Relaxed structures: Fm-3m Pt(111) on P4/mbm Ta3B2(110)

12 cells of Pt(111) on 3 of Ta3B2(110), with [01-1] along [1-10]; the film is strained by +4.5% and +2.1% in the plane and −3.9% along its normal. The learned potential PET-MAD placed the film on the substrate, for up to three pairs of terminations. DFT then relaxed up to 6 Å on each side of the interface, with the rest of the substrate held and the rest of the film rigid, and the same atoms of each slab alone.

The interface (B36Pt72Ta54), relaxed in r2SCAN+rVV10:
162
Lattice="0 8.7244 0 -9.8406 0 0 0 0 38.4" pbc="T T F"
B -9.838 2.179 6.769
B -6.558 2.179 6.769
B -3.278 2.179 6.769
Ta -8.2 0.662 7.396
Ta -4.92 0.662 7.396
Ta -1.639 0.662 7.396
Ta -8.202 3.697 7.396
Ta -4.922 3.697 7.396
Ta -1.642 3.697 7.396
B -6.561 5.609 7.59
B -3.281 5.609 7.59
B 0 5.609 7.59
B -6.561 7.479 7.593
B -3.281 7.479 7.593
B -0.001 7.479 7.593
B -6.562 2.179 8.492
B -3.282 2.179 8.492
B -0.002 2.179 8.492
Ta -8.2 6.543 8.928
Ta -4.92 6.543 8.928
Ta -1.64 6.543 8.928
Ta -6.56 0.013 9.613
Ta -3.28 0.013 9.613
Ta 0 0.013 9.613
Ta -6.56 4.348 9.613
Ta -3.28 4.348 9.613
Ta 0 4.348 9.613
Ta -8.201 2.181 10.264
Ta -4.92 2.181 10.264
Ta -1.64 2.181 10.264
B -6.561 6.544 10.862
B -3.281 6.544 10.862
B -0.001 6.544 10.862
B -6.56 1.234 11.802
B -3.28 1.234 11.802
B 0 1.234 11.802
B -6.56 3.129 11.802
B -3.28 3.129 11.802
B 0 3.129 11.802
Ta -8.2 4.996 11.802
Ta -4.92 4.996 11.802
Ta -1.64 4.996 11.802
Ta -8.2 8.091 11.802
Ta -4.92 8.091 11.802
Ta -1.64 8.091 11.802
B -6.56 6.543 12.75
B -3.28 6.543 12.75
B 0 6.543 12.75
Ta -8.2 2.181 13.35
Ta -4.92 2.181 13.35
Ta -1.64 2.181 13.35
Ta -9.84 4.371 13.983
Ta -6.556 4.371 13.986
Ta -3.279 4.371 13.986
Ta -9.838 8.715 13.983
Ta -6.559 8.715 13.984
Ta -3.279 8.715 13.984
Ta -8.194 6.544 14.632
Ta -4.917 6.543 14.642
Ta -1.639 6.543 14.634
B -9.837 2.183 15.195
B -6.557 2.18 15.196
B -3.277 2.182 15.197
Ta -4.915 0.623 16.149
Ta -8.194 3.742 16.149
Ta -8.199 0.62 16.154
Ta -1.634 0.626 16.151
Ta -4.914 3.737 16.16
Ta -1.636 3.742 16.158
B -9.836 5.592 16.199
B -6.547 5.588 16.222
B -3.281 5.588 16.227
B -9.837 7.5 16.206
B -6.549 7.497 16.22
B -3.278 7.492 16.214
B -9.833 2.186 17.067
B -6.566 2.182 17.059
B -3.268 2.175 17.064
Ta -8.197 6.545 17.669
Ta -4.909 6.543 17.733
Ta -1.63 6.542 17.679
Ta -3.257 0.009 18.399
Ta -0.005 0.007 18.427
Ta -3.276 4.35 18.449
Ta -9.833 4.361 18.398
Ta -6.545 4.363 18.442
Ta -6.561 8.717 18.435
Ta -4.929 2.156 18.742
Ta -8.193 2.185 18.787
Ta -1.627 2.192 18.8
Pt -9.812 6.558 20.083
Pt -3.163 6.554 20.088
Pt -6.679 6.551 20.159
Pt -8.204 0.008 20.534
Pt -8.216 4.31 20.494
Pt -4.868 8.571 20.487
Pt -1.682 0.029 20.561
Pt -1.534 4.421 20.562
Pt -4.942 4.582 20.573
Pt -3.371 2.426 20.811
Pt -9.824 2.098 20.917
Pt -6.446 2.133 20.884
Pt -5.325 6.298 22.724
Pt -0.38 6.22 22.757
Pt -2.861 7.587 22.76
Pt -0.326 0.26 22.929
Pt -2.944 4.829 22.857
Pt -7.735 7.607 22.875
Pt -5.372 0.509 22.974
Pt -5.297 3.337 22.982
Pt -0.467 3.505 23.023
Pt -7.748 4.852 22.992
Pt -2.707 1.62 23.1
Pt -7.951 1.905 23.053
Pt -8.576 0.357 25.149
Pt -3.623 3.309 25.109
Pt -6.097 4.816 25.13
Pt -1.276 4.853 25.134
Pt -8.65 6.262 25.134
Pt -3.715 6.25 25.08
Pt -6.137 7.654 25.099
Pt -1.262 7.667 25.095
Pt -3.707 0.348 25.16
Pt -6.14 1.906 25.158
Pt -1.113 1.859 25.155
Pt -8.598 3.4 25.162
Pt -6.945 0.427 27.287
Pt -2.025 0.427 27.287
Pt -9.405 1.881 27.287
Pt -4.485 1.881 27.287
Pt -6.945 3.335 27.287
Pt -2.025 3.335 27.287
Pt -9.405 4.789 27.287
Pt -4.485 4.789 27.287
Pt -6.945 6.243 27.287
Pt -2.025 6.243 27.287
Pt -9.405 7.697 27.287
Pt -4.485 7.697 27.287
Pt -5.288 0.43 29.445
Pt -0.368 0.43 29.445
Pt -7.748 1.884 29.445
Pt -2.828 1.884 29.445
Pt -5.288 3.338 29.445
Pt -0.368 3.338 29.445
Pt -7.748 4.792 29.445
Pt -2.828 4.792 29.445
Pt -5.288 6.246 29.445
Pt -0.368 6.246 29.445
Pt -7.748 7.7 29.445
Pt -2.828 7.7 29.445
Pt -8.552 0.432 31.639
Pt -3.631 0.432 31.639
Pt -6.091 1.886 31.639
Pt -1.171 1.886 31.639
Pt -8.552 3.341 31.639
Pt -3.631 3.341 31.639
Pt -6.091 4.795 31.639
Pt -1.171 4.795 31.639
Pt -8.552 6.249 31.639
Pt -3.631 6.249 31.639
Pt -6.091 7.703 31.639
Pt -1.171 7.703 31.639

The strained slab of Fm-3m Pt(111) alone (Pt72), relaxed in r2SCAN+rVV10:
72
Lattice="0 8.7244 0 -9.8406 0 0 0 0 24" pbc="T T F"
Pt -6.94 0.423 6.602
Pt -2.02 0.423 6.602
Pt -9.399 1.876 6.602
Pt -4.478 1.876 6.602
Pt -6.939 3.328 6.602
Pt -2.02 3.329 6.602
Pt -9.402 4.786 6.602
Pt -4.48 4.786 6.602
Pt -6.939 6.239 6.602
Pt -2.02 6.239 6.602
Pt -9.401 7.691 6.602
Pt -4.479 7.691 6.602
Pt -5.275 0.419 8.794
Pt -0.355 0.419 8.794
Pt -7.735 1.873 8.795
Pt -2.815 1.873 8.796
Pt -5.275 3.328 8.794
Pt -0.355 3.327 8.794
Pt -7.736 4.781 8.793
Pt -2.815 4.781 8.793
Pt -5.276 6.235 8.795
Pt -0.356 6.236 8.795
Pt -7.736 7.69 8.794
Pt -2.816 7.69 8.794
Pt -8.541 0.417 10.935
Pt -3.621 0.417 10.935
Pt -6.08 1.872 10.935
Pt -1.159 1.872 10.935
Pt -8.541 3.326 10.935
Pt -3.621 3.326 10.935
Pt -6.081 4.779 10.934
Pt -1.161 4.779 10.935
Pt -8.541 6.233 10.935
Pt -3.62 6.233 10.935
Pt -6.081 7.688 10.935
Pt -1.16 7.688 10.935
Pt -6.89 0.417 13.082
Pt -1.969 0.417 13.082
Pt -9.35 1.871 13.082
Pt -4.429 1.871 13.082
Pt -6.89 3.325 13.082
Pt -1.969 3.325 13.082
Pt -9.35 4.78 13.082
Pt -4.429 4.78 13.082
Pt -6.89 6.234 13.082
Pt -1.969 6.234 13.082
Pt -9.35 7.688 13.082
Pt -4.429 7.688 13.082
Pt -5.233 0.42 15.24
Pt -0.313 0.42 15.24
Pt -7.693 1.874 15.24
Pt -2.773 1.874 15.24
Pt -5.233 3.328 15.24
Pt -0.313 3.328 15.24
Pt -7.693 4.782 15.24
Pt -2.773 4.782 15.24
Pt -5.233 6.236 15.24
Pt -0.313 6.236 15.24
Pt -7.693 7.69 15.24
Pt -2.773 7.69 15.24
Pt -8.496 0.423 17.435
Pt -3.576 0.423 17.435
Pt -6.036 1.877 17.435
Pt -1.116 1.877 17.435
Pt -8.496 3.331 17.435
Pt -3.576 3.331 17.435
Pt -6.036 4.785 17.435
Pt -1.116 4.785 17.435
Pt -8.496 6.239 17.435
Pt -3.576 6.239 17.435
Pt -6.036 7.693 17.435
Pt -1.116 7.693 17.435

The interface (B36Pt72Ta54), relaxed in r2SCAN+rVV10:
162
Lattice="0 8.7244 0 -9.8406 0 0 0 0 38.4" pbc="T T F"
Ta -8.202 2.186 6.957
Ta -4.921 2.186 6.957
Ta -1.641 2.186 6.957
Ta -6.562 0 7.324
Ta -3.282 0 7.324
Ta -0.001 0 7.324
Ta -6.562 4.37 7.325
Ta -3.282 4.37 7.325
Ta -0.002 4.37 7.325
Ta -8.201 6.544 8.153
Ta -4.921 6.544 8.153
Ta -1.641 6.544 8.153
B -6.562 2.182 8.657
B -3.282 2.182 8.657
B -0.002 2.182 8.657
Ta -8.2 0.629 9.593
Ta -4.92 0.629 9.593
Ta -1.64 0.629 9.593
Ta -8.201 3.734 9.596
Ta -4.921 3.734 9.596
Ta -1.641 3.734 9.596
B -6.562 5.582 9.581
B -3.282 5.582 9.581
B -0.002 5.582 9.581
B -6.561 7.502 9.582
B -3.281 7.502 9.582
B -0.001 7.502 9.582
B -6.561 2.181 10.546
B -3.281 2.181 10.546
B -0.001 2.181 10.546
Ta -8.201 6.543 11.165
Ta -4.921 6.543 11.165
Ta -1.641 6.543 11.165
Ta -6.561 4.364 11.773
Ta -3.28 4.364 11.773
Ta 0 4.364 11.773
Ta -6.56 8.723 11.772
Ta -3.28 8.723 11.772
Ta 0.001 8.723 11.772
Ta -8.2 2.181 12.409
Ta -4.92 2.181 12.409
Ta -1.64 2.181 12.409
B -6.56 6.543 13.009
B -3.28 6.543 13.009
B 0 6.543 13.009
Ta -1.64 4.994 13.947
Ta -1.639 8.093 13.947
B -6.561 1.235 13.962
B -3.28 1.236 13.96
B 0 1.236 13.961
B -6.561 3.126 13.962
B -3.28 3.126 13.961
B 0 3.126 13.961
Ta -8.199 4.994 13.951
Ta -4.922 4.994 13.951
Ta -8.199 8.092 13.95
Ta -4.922 8.092 13.951
B -9.839 6.543 14.899
B -6.561 6.543 14.901
B -3.282 6.543 14.899
Ta -8.199 2.181 15.535
Ta -4.92 2.181 15.533
Ta -1.641 2.181 15.53
Ta -9.839 0.002 16.139
Ta -9.839 4.36 16.139
Ta -3.282 4.364 16.133
Ta -3.282 8.722 16.133
Ta -6.56 0.006 16.15
Ta -6.561 4.356 16.15
Ta -8.2 6.543 16.72
Ta -4.924 6.543 16.719
Ta -1.638 6.543 16.692
B -6.556 2.181 17.417
B -3.28 2.181 17.391
B -0.006 2.181 17.41
Ta -8.216 0.608 18.34
Ta -4.897 0.6 18.339
Ta -1.65 0.582 18.324
Ta -8.216 3.753 18.339
Ta -4.897 3.761 18.339
Ta -1.65 3.779 18.324
B -9.823 5.587 18.271
B -6.566 5.573 18.291
B -3.292 5.593 18.264
B -9.824 7.498 18.271
B -6.566 7.513 18.291
B -3.292 7.493 18.264
B -3.286 2.181 19.185
B -0.01 2.181 19.244
B -6.547 2.18 19.296
Pt -1.632 6.541 19.446
Pt -8.175 6.542 19.534
Pt -4.949 6.542 19.527
Pt -6.554 4.377 20.338
Pt -6.554 8.707 20.339
Pt -0.045 4.476 20.424
Pt -0.047 8.607 20.423
Pt -1.686 2.18 20.547
Pt -3.231 4.538 20.454
Pt -3.23 8.544 20.453
Pt -4.86 2.179 20.649
Pt -8.218 2.179 20.663
Pt -8.967 6.537 22.345
Pt -4.047 6.538 22.394
Pt -1.577 5.125 22.644
Pt -1.577 7.948 22.642
Pt -8.976 0.669 22.825
Pt -4.055 0.718 22.834
Pt -6.541 2.174 22.803
Pt -4.053 3.631 22.835
Pt -8.978 3.68 22.826
Pt -6.504 5.17 22.771
Pt -6.504 7.902 22.769
Pt -1.581 2.173 23.053
Pt -9.819 5.136 24.917
Pt -4.875 5.146 24.934
Pt -7.425 6.536 24.932
Pt -2.461 6.535 24.866
Pt -9.819 7.936 24.915
Pt -4.875 7.924 24.933
Pt -2.416 0.623 24.993
Pt -7.304 0.683 24.965
Pt -9.704 2.173 25.018
Pt -4.864 2.174 24.986
Pt -7.304 3.663 24.965
Pt -2.415 3.722 24.993
Pt -5.677 0.719 27.114
Pt -0.757 0.719 27.114
Pt -8.137 2.173 27.114
Pt -3.217 2.173 27.114
Pt -5.677 3.627 27.114
Pt -0.757 3.627 27.114
Pt -8.137 5.081 27.114
Pt -3.217 5.081 27.114
Pt -5.677 6.535 27.114
Pt -0.757 6.535 27.114
Pt -8.137 7.989 27.114
Pt -3.217 7.989 27.114
Pt -8.941 0.722 29.272
Pt -4.021 0.722 29.272
Pt -6.481 2.176 29.272
Pt -1.56 2.176 29.272
Pt -8.941 3.63 29.272
Pt -4.021 3.63 29.272
Pt -6.481 5.084 29.272
Pt -1.56 5.084 29.272
Pt -8.941 6.538 29.272
Pt -4.021 6.538 29.272
Pt -6.481 7.992 29.272
Pt -1.56 7.992 29.272
Pt -7.284 0.724 31.467
Pt -2.364 0.724 31.467
Pt -9.744 2.178 31.467
Pt -4.824 2.178 31.467
Pt -7.284 3.633 31.467
Pt -2.364 3.633 31.467
Pt -9.744 5.087 31.467
Pt -4.824 5.087 31.467
Pt -7.284 6.541 31.467
Pt -2.364 6.541 31.467
Pt -9.744 7.995 31.467
Pt -4.824 7.995 31.467

The interface (B36Pt72Ta54), relaxed in r2SCAN+rVV10:
162
Lattice="0 8.7244 0 -9.8406 0 0 0 0 38.4" pbc="T T F"
Ta -6.563 4.315 6.535
Ta -3.283 4.315 6.535
Ta -0.003 4.315 6.535
Ta -8.204 6.47 7.212
Ta -4.924 6.47 7.212
Ta -1.644 6.47 7.212
B -6.56 2.276 7.856
B -3.28 2.276 7.856
B 0 2.276 7.856
Ta -8.199 0.719 8.531
Ta -4.919 0.719 8.531
Ta -1.638 0.719 8.531
B -6.563 5.585 8.613
B -3.283 5.585 8.613
B -0.003 5.585 8.613
B -6.562 7.486 8.624
B -3.281 7.486 8.624
B -0.001 7.486 8.624
Ta -8.199 3.757 8.655
Ta -4.919 3.757 8.655
Ta -1.639 3.757 8.655
B -6.561 2.16 9.621
B -3.281 2.16 9.621
B -0.001 2.16 9.621
Ta -8.201 6.538 10.158
Ta -4.921 6.538 10.158
Ta -1.641 6.538 10.158
Ta -6.56 0.003 10.74
Ta -3.279 0.003 10.74
Ta 0.001 0.003 10.74
Ta -6.561 4.367 10.81
Ta -3.28 4.367 10.81
Ta 0 4.367 10.81
Ta -8.201 2.171 11.432
Ta -4.921 2.171 11.432
Ta -1.641 2.171 11.432
B -6.56 6.543 12.018
B -3.28 6.543 12.018
B 0 6.543 12.018
B -6.56 1.234 12.966
B -3.28 1.234 12.966
B 0 1.234 12.966
B -6.56 3.129 12.966
B -3.28 3.129 12.966
B 0 3.129 12.966
Ta -8.2 4.996 12.966
Ta -4.92 4.996 12.966
Ta -1.64 4.996 12.966
Ta -8.2 8.091 12.966
Ta -4.92 8.091 12.966
Ta -1.64 8.091 12.966
B -6.558 6.544 13.903
B -3.285 6.544 13.906
B -0.002 6.544 13.9
Ta -8.19 2.187 14.506
Ta -4.919 2.188 14.502
Ta -1.643 2.185 14.522
Ta -9.816 0 15.139
Ta -6.557 8.718 15.139
Ta -3.297 0 15.156
Ta -0.009 4.35 15.165
Ta -6.563 4.363 15.155
Ta -3.268 4.354 15.188
Ta -8.203 6.531 15.752
Ta -4.934 6.527 15.771
Ta -1.645 6.54 15.75
B -9.819 2.169 16.333
B -6.555 2.2 16.319
B -3.271 2.188 16.425
B -0.02 7.458 17.213
Ta -8.119 0.632 17.348
Ta -4.981 0.629 17.34
Ta -1.611 0.65 17.26
Ta -4.923 3.767 17.331
B -0.007 5.625 17.257
B -3.276 7.436 17.284
B -6.588 7.461 17.3
Ta -8.222 3.728 17.357
B -6.592 5.601 17.396
B -3.3 5.585 17.409
Ta -1.611 3.747 17.453
B -9.804 2.188 18.069
B -6.545 2.211 18.1
B -3.221 2.209 18.311
Ta -1.581 6.519 18.766
Ta -8.322 6.606 18.793
Ta -4.957 6.634 18.802
Pt -0.03 0.421 19.347
Pt -3.153 8.682 19.25
Ta -6.651 4.138 19.592
Pt -4.972 2.099 19.705
Ta -3.459 4.347 19.742
Ta -9.343 2.795 20.309
Pt -2.16 2.148 20.498
Pt -7.856 8.168 20.839
Pt -1.048 4.702 20.863
Pt -5.275 8.465 20.934
Pt -3.144 6.637 21.016
Pt -8.211 5.453 21.115
Pt -0.6 7.339 21.103
Pt -7.107 2.002 21.156
Pt -5.564 5.676 21.217
Pt -4.302 1.983 22.615
Pt -1.737 0.517 22.842
Pt -9.169 1.98 22.929
Pt -1.839 3.222 23.037
Pt -6.645 3.65 23.101
Pt -6.62 0.445 23.249
Pt -4.066 4.776 23.165
Pt -4.129 7.859 23.249
Pt -9.379 4.715 23.286
Pt -1.755 6.332 23.293
Pt -6.825 6.404 23.348
Pt -9.101 7.896 23.283
Pt -2.66 1.908 25.229
Pt -0.175 0.572 25.336
Pt -7.524 2.006 25.291
Pt -5.032 3.372 25.302
Pt -5.006 6.296 25.348
Pt -5.015 0.558 25.375
Pt -0.2 3.312 25.384
Pt -7.543 4.828 25.381
Pt -2.551 4.794 25.367
Pt -0.105 6.343 25.405
Pt -2.55 7.826 25.387
Pt -7.496 7.84 25.459
Pt -8.312 0.501 27.524
Pt -3.392 0.501 27.524
Pt -5.852 1.955 27.524
Pt -0.932 1.955 27.524
Pt -8.312 3.409 27.524
Pt -3.392 3.409 27.524
Pt -5.852 4.864 27.524
Pt -0.932 4.864 27.524
Pt -8.312 6.318 27.524
Pt -3.392 6.318 27.524
Pt -5.852 7.772 27.524
Pt -0.932 7.772 27.524
Pt -6.656 0.504 29.682
Pt -1.735 0.504 29.682
Pt -9.116 1.958 29.682
Pt -4.196 1.958 29.682
Pt -6.656 3.412 29.682
Pt -1.735 3.412 29.682
Pt -9.116 4.866 29.682
Pt -4.196 4.866 29.682
Pt -6.656 6.32 29.682
Pt -1.735 6.32 29.682
Pt -9.116 7.774 29.682
Pt -4.196 7.774 29.682
Pt -4.999 0.507 31.877
Pt -0.079 0.507 31.877
Pt -7.459 1.961 31.877
Pt -2.539 1.961 31.877
Pt -4.999 3.415 31.877
Pt -0.079 3.415 31.877
Pt -7.459 4.869 31.877
Pt -2.539 4.869 31.877
Pt -4.999 6.323 31.877
Pt -0.079 6.323 31.877
Pt -7.459 7.777 31.877
Pt -2.539 7.777 31.877
